Relaxed surfaces of ZrNi2Si2 (I4/mmm)

Miller indices refer to the conventional cell with roughly a = 3.7 Å, c = 9.8 Å. A slab's termination, or an adsorbate's site, needn't be the most stable one. Unless it was free, the lattice is the bulk crystal's, which may come from another functional.

A (103) slab (6 Ni, 6 Si and 3 Zr atoms), relaxed in RPBE:
15
Lattice="3.7974 0 0 -1.8987 7.5095 0 0 0 21.1864" pbc="T T F"
Si 0 6.662 7.7
Ni 1.899 1.492 7.794
Si 0 2.531 8.279
Zr 1.899 4.669 8.308
Ni 0 0.087 8.671
Ni 0 6.24 9.988
Si 0 3.909 10.254
Zr 1.899 1.749 10.593
Si 1.899 7.098 10.932
Ni 1.899 4.766 11.199
Ni 0 3.41 12.515
Si 0 0.967 12.908
Zr 0 6.338 12.879
Ni 1.899 2.005 13.392
Si 1.898 4.344 13.487

A (103) slab with H added as an adsorbate (1 H, 12 Ni, 12 Si and 6 Zr atoms), relaxed in RPBE with the first 16 atoms held:
31
Lattice="7.5948 0 0 -1.8987 7.5095 0 0 0 21.1864" pbc="T T F"
Si 0 6.662 6.45
Si 3.798 6.662 6.45
Ni 1.899 1.492 6.544
Ni 5.696 1.492 6.544
Si 0 2.531 7.029
Si 3.797 2.531 7.029
Zr 1.899 4.669 7.058
Zr 5.696 4.669 7.058
Ni 0 0.087 7.421
Ni 3.797 0.087 7.421
Ni 0 6.24 8.738
Ni 3.798 6.24 8.738
Si 0 3.909 9.004
Si 3.797 3.909 9.004
Zr 1.899 1.749 9.343
Zr 5.696 1.749 9.343
Si 1.898 7.097 9.674
Si 5.696 7.098 9.674
Ni 1.898 4.777 9.94
Ni 5.697 4.77 9.965
Ni -0.016 3.384 11.265
Ni 3.812 3.401 11.269
Si 3.803 0.991 11.616
Zr 0.003 6.341 11.622
Zr 3.791 6.342 11.624
Si -0.006 0.948 11.659
Si 1.895 4.22 12.148
Ni 1.897 1.938 12.212
Ni 5.697 1.996 12.162
Si 5.699 4.348 12.256
H 1.9 5.718 12.89

A (103) slab with H added as an adsorbate (1 H, 12 Ni, 12 Si and 6 Zr atoms), relaxed in RPBE with the first 16 atoms held:
31
Lattice="7.5948 0 0 -1.8987 7.5095 0 0 0 21.1864" pbc="T T F"
Si 0 6.662 6.45
Si 3.798 6.662 6.45
Ni 1.899 1.492 6.544
Ni 5.696 1.492 6.544
Si 0 2.531 7.029
Si 3.797 2.531 7.029
Zr 1.899 4.669 7.058
Zr 5.696 4.669 7.058
Ni 0 0.087 7.421
Ni 3.797 0.087 7.421
Ni 0 6.24 8.738
Ni 3.798 6.24 8.738
Si 0 3.909 9.004
Si 3.797 3.909 9.004
Zr 1.899 1.749 9.343
Zr 5.696 1.749 9.343
Si 1.889 7.092 9.673
Si 5.705 7.084 9.674
Ni 5.694 4.758 9.95
Ni 1.901 4.768 9.956
Ni 0.023 3.408 11.28
Ni 3.776 3.397 11.275
Si -0.011 1.024 11.551
Si 3.811 1.017 11.566
Zr 3.792 6.342 11.621
Zr 0.002 6.398 11.684
Ni 5.698 2.019 12.139
Si 1.901 4.303 12.248
Si 5.697 4.355 12.232
Ni 1.898 1.882 12.331
H 1.904 0.485 13.127

A (103) slab with H added as an adsorbate (1 H, 12 Ni, 12 Si and 6 Zr atoms), relaxed in RPBE with the first 16 atoms held:
31
Lattice="7.5948 0 0 -1.8987 7.5095 0 0 0 21.1864" pbc="T T F"
Si 0 6.662 6.45
Si 3.798 6.662 6.45
Ni 1.899 1.492 6.544
Ni 5.696 1.492 6.544
Si 0 2.531 7.029
Si 3.797 2.531 7.029
Zr 1.899 4.669 7.058
Zr 5.696 4.669 7.058
Ni 0 0.087 7.421
Ni 3.797 0.087 7.421
Ni 0 6.24 8.738
Ni 3.798 6.24 8.738
Si 0 3.909 9.004
Si 3.797 3.909 9.004
Zr 1.899 1.749 9.343
Zr 5.696 1.749 9.343
Si 1.898 7.087 9.686
Si 5.696 7.109 9.663
Ni 5.695 4.783 9.945
Ni 1.9 4.76 9.965
Ni 0.011 3.446 11.277
Ni 3.785 3.419 11.261
Si 0.009 1.035 11.617
Si 3.786 0.969 11.649
Zr -0.038 6.374 11.649
Zr 3.832 6.369 11.647
Ni 1.902 2.039 12.133
Ni 5.689 1.988 12.122
Si 5.69 4.289 12.199
Si 1.903 4.393 12.259
H 5.701 7.024 12.569
